Relaxed structures: amorphous Fe61B29Co10

A learned potential made each cell by melting and quenching, and DFT then relaxed it at 0 K.

A cell of the glass, with its volume free (B28Co10Fe60), relaxed in r2SCAN:
98
Lattice="9.877 0 0 0 9.877 0 0 0 9.877" pbc="T T T"
Co 3.516 8.962 0.107
B 1.64 8.292 0.151
Co 9.83 2.9 0.335
Fe 5.486 0.392 0.421
B 6.388 4.004 0.431
Fe 7.256 2.086 0.496
B 3.637 4.534 0.49
Fe 1.518 4.874 0.589
Fe 1.242 0.575 0.721
Fe 3.323 6.639 0.813
Fe 5.806 7.784 0.882
Fe 8.051 9.271 1.026
Fe 2.635 2.707 1.209
Fe 0.095 7.557 1.448
Fe 5.48 5.41 1.657
Fe 3.628 0.699 2.035
Co 7.695 4.145 1.966
Fe 7.698 6.63 1.961
B 4.325 8.606 1.957
Fe 9.063 1.315 2.123
Co 2.299 8.444 2.139
Fe 5.341 2.826 2.262
Fe 9.764 5.245 2.276
B 1.816 6.346 2.395
B 7.334 2.261 2.617
Fe 0.775 3.082 2.584
Fe 3.327 4.595 2.596
Fe 6.371 0.159 2.657
B 1.548 1.153 2.708
B 8.32 8.508 2.884
Fe 0.322 9.307 3.062
Fe 3.852 6.791 3.326
B 4.637 1.343 3.644
B 6.808 3.685 3.721
Co 2.818 2.466 3.78
Co 6.673 7.824 3.872
Fe 8.806 3.054 4.019
Fe 5.789 5.425 4.036
Fe 4.42 9.003 3.998
Fe 1.529 5.02 4.116
Co 8.22 5.345 4.249
Fe 1.649 7.541 4.25
Fe 2.436 0.162 4.368
Fe 6.644 1.761 4.455
Co 0.33 1.289 4.591
Fe 4.862 3.303 4.646
Fe 8.203 9.85 4.595
B 1.052 3.122 4.719
B 3.693 5.081 4.685
Fe 9.053 7.534 4.661
B 6.193 9.54 5.038
B 0.45 9.171 5.095
B 7.129 6.509 5.429
B 0.614 6.17 5.55
Fe 4.477 1.041 5.591
Fe 5.086 7.251 5.669
B 8.506 1.933 5.821
Fe 7.098 3.75 5.92
Fe 9.658 4.12 6.002
Co 2.736 6.256 6.023
Fe 2.611 3.583 6.068
B 1.468 0.129 6.241
Fe 4.806 4.852 6.444
Fe 3.248 8.741 6.391
Fe 7.208 8.277 6.514
B 5.309 9.234 6.543
Fe 6.728 1.054 6.666
B 2.827 1.283 6.751
Fe 0.837 2.061 6.752
Fe 0.842 7.948 6.755
Fe 9.243 0.09 6.869
Fe 8.866 6.208 6.855
B 1.163 5.817 7.206
Fe 4.565 2.736 7.298
Fe 6.581 5.979 7.44
B 4.245 6.49 7.456
B 8.249 4.408 7.604
B 8.849 8.067 7.75
Fe 8.413 2.336 8.016
Fe 4.453 0.542 8.087
Co 6.495 3.693 8.317
Fe 0.465 4.189 8.272
Fe 2.874 4.879 8.345
Fe 5.171 8.066 8.343
Fe 1.995 9.858 8.296
Fe 2.569 7.305 8.388
B 6.142 1.702 8.593
Fe 2.292 2.422 8.634
B 0.353 1.38 8.699
Fe 7.302 9.745 8.674
Fe 0.322 6.601 9.026
Fe 5.107 5.507 9.203
Fe 9.766 9.032 9.185
Fe 7.645 7.305 9.269
Fe 8.251 4.948 9.642
B 8.963 1.012 9.818
Fe 4.677 2.815 9.776
B 3.344 1.068 9.858

A cell of the glass, with its volume free (B30Co10Fe62), relaxed in r2SCAN:
102
Lattice="9.97 0 0 0 9.97 0 0 0 9.97" pbc="T T T"
B 4.98 7.656 0.038
Fe 0.649 5.672 0.086
Fe 9.28 1.77 0.238
Fe 5.553 0.012 0.321
Fe 3.098 4.736 0.345
Fe 5.607 5.584 0.399
Fe 1.677 1.026 0.476
Fe 8.039 9.623 0.561
Fe 1.003 3.412 0.713
Fe 7.71 3.764 0.702
Fe 3.331 8.861 0.78
B 2.225 6.866 0.901
B 7.243 1.698 1.067
Fe 5.374 3.091 1.374
Fe 8.658 7.424 1.369
Co 3.737 1.253 1.507
B 7.359 5.911 1.472
B 0.659 7.117 1.574
Fe 0.447 9.282 1.616
Fe 4.114 6.78 1.804
Fe 6.278 8.018 1.795
B 4.309 4.755 1.993
B 9.354 3.008 2.083
Fe 9.164 5.118 2.236
Co 8.804 1.085 2.379
B 2.362 9.955 2.406
Fe 6.503 0.441 2.507
Fe 1.766 5.489 2.492
Fe 3.011 3.294 2.609
Fe 6.119 5.186 2.849
Fe 2.301 7.871 2.821
Fe 7.171 2.887 2.949
B 0.82 3.733 2.887
B 8.229 9.012 2.908
Fe 1.105 1.608 2.989
B 4.806 1.919 3.01
Fe 4.342 9.448 3.103
Fe 7.644 6.907 3.549
B 5.41 7.088 3.503
Fe 0.021 7.639 3.481
B 9.789 9.789 3.617
Fe 3.723 5.504 3.91
Fe 9.311 3.084 4.194
B 0.151 5.084 4.173
Co 3.226 1.491 4.357
Fe 4.961 3.544 4.452
Fe 6.433 8.798 4.465
Fe 1.701 9.412 4.536
Fe 8.238 0.942 4.554
Fe 5.819 1.316 4.571
Fe 3.856 7.708 4.655
Fe 1.929 3.766 4.834
Fe 7.759 4.774 4.795
Co 1.616 6.34 4.937
B 7.285 2.745 4.995
B 9.333 6.508 5.132
Fe 8.761 8.753 5.285
Fe 5.721 6.187 5.4
Fe 0.742 1.577 5.513
B 7.624 6.925 5.641
B 0.595 7.802 5.75
Fe 4.509 9.679 5.819
B 4.571 1.804 6.013
Fe 0.055 4.623 6.298
B 9.092 0.687 6.444
Fe 6.944 0.659 6.526
Fe 3.374 5.869 6.471
Co 6.168 3.092 6.62
B 4.655 7.634 6.582
Co 2.696 8.291 6.618
Fe 8.532 2.698 6.677
Fe 3.609 3.392 6.731
B 1.637 2.913 6.835
Fe 2.734 0.921 6.906
Co 6.591 8.232 6.878
B 5.155 4.762 6.973
Fe 0.576 9.345 7.058
Fe 7.503 5.311 7.181
Fe 8.879 7.313 7.258
Fe 1.25 6.809 7.549
Fe 4.95 1.261 7.962
Fe 0.457 1.698 8.062
Co 5.395 6.43 8.095
Fe 8.492 9.732 8.133
Fe 1.725 4.503 8.179
B 9.693 5.65 8.204
B 3.844 4.914 8.313
Fe 4.505 8.883 8.31
B 7.359 3.685 8.423
B 6.464 9.77 8.389
Co 9.312 3.75 8.695
Fe 2 9.192 8.838
Fe 5.358 3.713 8.882
Fe 7.072 1.789 8.986
Co 2.868 2.558 8.98
Fe 3.151 6.822 9.063
Fe 6.949 7.881 9.244
B 3.566 0.594 9.416
Fe 9.879 7.857 9.367
Fe 8.037 5.798 9.457
B 0.114 9.952 9.466
B 4.69 1.972 9.805

A cell of the glass, with its volume free (B28Co10Fe60), relaxed in r2SCAN:
98
Lattice="9.8704 0 0 0 9.8704 0 0 0 9.8704" pbc="T T T"
Fe 8.358 7.251 0.006
Co 6.191 0.883 0.345
Fe 4.021 1.952 0.324
B 4.7 3.939 0.262
Fe 2.779 4.688 0.398
B 0.571 7.657 0.43
B 0.998 3.261 0.477
Fe 8.426 1.222 0.959
Fe 4.223 7.129 1.127
Fe 2.194 9.129 1.148
Co 8.973 3.497 1.231
Fe 6.421 3.198 1.291
B 6.354 7.056 1.424
B 2.323 2.729 1.468
Co 7.736 5.492 1.476
Fe 7.45 8.715 1.716
Co 1.988 6.845 1.768
Fe 4.82 9.463 1.795
Fe 0.772 1.534 2.089
B 5.089 1.646 2.072
Fe 9.784 9.071 2.084
Fe 9.669 6.661 2.24
Fe 3.99 3.442 2.287
Fe 1.216 4.432 2.279
Fe 5.549 5.389 2.448
B 3.38 5.498 2.364
Fe 6.75 0.75 2.766
Fe 3.164 1.189 2.83
B 7.772 2.489 2.793
B 9.055 4.827 2.863
B 1.658 9.693 3.136
B 8.771 1.037 3.159
Fe 3.286 8.401 3.339
Fe 5.545 7.622 3.434
Fe 5.769 2.64 3.802
Fe 9.46 2.999 3.758
Fe 7.864 6.663 3.811
Fe 7.339 4.323 3.98
Fe 2.217 6.056 4.071
Fe 1.95 3.032 4.155
Fe 4.16 4.762 4.243
Fe 0.711 8.013 4.168
Fe 8.051 9.11 4.176
Fe 5.382 0.11 4.547
Fe 0.431 0.699 4.521
Fe 0.099 5.217 4.723
B 5.991 5.826 4.692
Fe 3.927 2.28 5.122
Fe 2.722 0.157 5.196
Fe 7.783 1.71 5.152
B 2.622 7.849 5.253
B 4.288 8.44 5.299
B 8.647 3.838 5.526
Fe 6.555 7.772 5.574
Co 4.224 6.522 5.864
Co 9.171 7.199 5.958
Fe 5.466 4.129 6.116
B 1.128 8.634 6.132
B 6.975 9.785 6.105
Fe 0.357 2.764 6.176
Fe 2.59 4.382 6.164
Fe 7.572 5.479 6.237
B 2.307 2.197 6.314
Fe 9.065 9.519 6.301
Fe 1.625 6.522 6.418
Fe 5.662 1.609 6.516
B 9.078 1.453 7.136
B 3.889 3.014 7.109
Fe 7.781 3.148 7.23
Fe 2.964 8.469 7.228
Fe 5.272 9.035 7.179
Fe 1.159 0.62 7.286
Fe -0.001 4.859 7.278
Fe 3.437 1.104 7.74
Fe 6.028 6.61 7.676
Fe 7.72 8.29 7.747
B 6.32 4.642 7.857
B 8.628 6.402 7.95
Co 7.387 0.843 8.087
Fe 4.076 5.023 8.132
Fe 0.453 7.771 8.079
B 1.929 5.339 8.184
Fe 2.01 3.246 8.299
B 5.258 0.796 8.526
Co 5.647 2.878 8.601
B 4.386 7.379 8.627
B 1.968 9.294 8.837
Fe 9.575 2.499 8.863
Fe 7.934 4.695 9.075
Fe 2.422 7.11 9.216
Co 3.948 9.287 9.408
B 7.553 2.588 9.459
Fe 9.712 9.615 9.456
Co 6.023 8.206 9.618
B 7.665 9.369 9.631
Fe 1.814 1.285 9.753
Fe 0.407 5.388 9.778
Fe 5.763 5.645 9.814

A cell of the glass, with its volume free (B30Co10Fe62), relaxed in r2SCAN:
102
Lattice="9.9964 0 0 0 9.9964 0 0 0 9.9964" pbc="T T T"
Fe 6.943 2.714 0.04
Fe 1.567 4.258 0.008
Fe 8.693 5.219 0.008
B 7.019 0.329 0.34
Fe 4.831 1.299 0.263
Fe 9.731 2.67 0.318
B 1.664 7.917 0.345
Fe 5.51 8.813 0.323
Fe 2.865 9.614 0.311
Co 4.285 3.742 0.535
Fe 2.215 1.97 0.566
Fe 9.483 7.671 0.577
B 7.425 6.887 0.787
Fe 3.503 6.611 0.855
Fe 6.442 4.924 1.134
Fe 0.575 9.932 1.078
B 0.034 4.342 1.544
Co 0.981 6.129 1.51
Fe 8.539 0.931 1.685
B 5.711 2.953 1.824
Fe 7.515 8.709 1.892
Fe 8.153 3.479 2.091
Fe 2.256 4.057 2.235
Fe 4.331 9.286 2.236
Fe 6.238 0.911 2.293
Fe 3.813 2.003 2.349
Fe 2.224 8.097 2.309
Co 8.568 6.164 2.368
Fe 5.997 6.876 2.374
Fe 0.55 2.286 2.495
B 2.56 6.014 2.75
Fe 4.555 4.663 2.882
Fe 9.871 8.3 2.925
Fe 2.021 0.27 3.229
B 9.919 0.427 3.224
Fe 9.934 4.637 3.607
Fe 4.02 6.98 3.596
Fe 7.059 4.921 3.728
Fe 5.792 2.738 3.911
B 1.373 3.352 4.011
Fe 5.858 8.61 4.032
Fe 8.104 9.74 4.02
Fe 8.277 2.194 4.137
B 3.395 8.826 4.058
Fe 4.498 0.572 4.297
B 6.516 0.853 4.365
B 9.788 6.79 4.391
Fe 3.085 2.562 4.548
Fe 2.581 4.98 4.497
B 5.619 6.346 4.686
Fe 7.846 7.368 4.66
Fe 1.873 7.495 4.687
Fe 0.612 1.637 4.908
Fe 0.188 9.126 5.121
B 0.836 5.757 5.279
B 3.958 6.041 5.417
B 7.297 3.8 5.464
Co 5.168 4.227 5.557
Fe 8.829 5.149 5.635
Fe 2.575 0.004 5.717
B 8.818 0.69 5.746
B 6.792 5.639 5.801
Co 4.131 8.087 5.881
Fe 1.032 3.824 6.001
Fe 6.601 2.05 6.131
B 6.221 7.479 6.066
Co 6.329 9.645 6.07
Fe 4.387 1.615 6.361
B 2.121 1.932 6.432
Fe 8.951 2.66 6.622
Fe 0.07 7.179 6.627
Fe 2.365 6.206 6.796
B 1.706 8.405 6.76
Fe 3.259 3.705 6.888
Co 8.481 8.927 7.028
Fe 0.561 0.485 7.108
B 4.399 9.706 7.128
B 7.921 0.823 7.217
Fe 5.062 5.94 7.221
Fe 7.644 6.663 7.446
Fe 7.122 4.303 7.587
Fe 9.678 4.959 7.867
Co 5.654 8.236 7.876
B 1.71 4.598 7.965
B 7.411 2.244 8.054
Fe 2.973 1.052 8.201
Fe 0.971 2.603 8.198
Fe 5.136 2.964 8.187
Co 6.239 0.6 8.42
B 9.308 7.135 8.547
Fe 3.279 7.827 8.497
B 8.696 3.265 8.674
Co 0.805 8.763 8.691
Fe 3.564 5.198 8.857
B 4.392 9.652 8.858
B 3.086 3.031 8.974
Fe 1.225 6.391 9.032
Fe 8.842 0.762 9.131
B 5.686 4.615 9.148
B 1.061 0.764 9.236
Fe 7.695 8.429 9.248
Fe 5.769 6.57 9.552
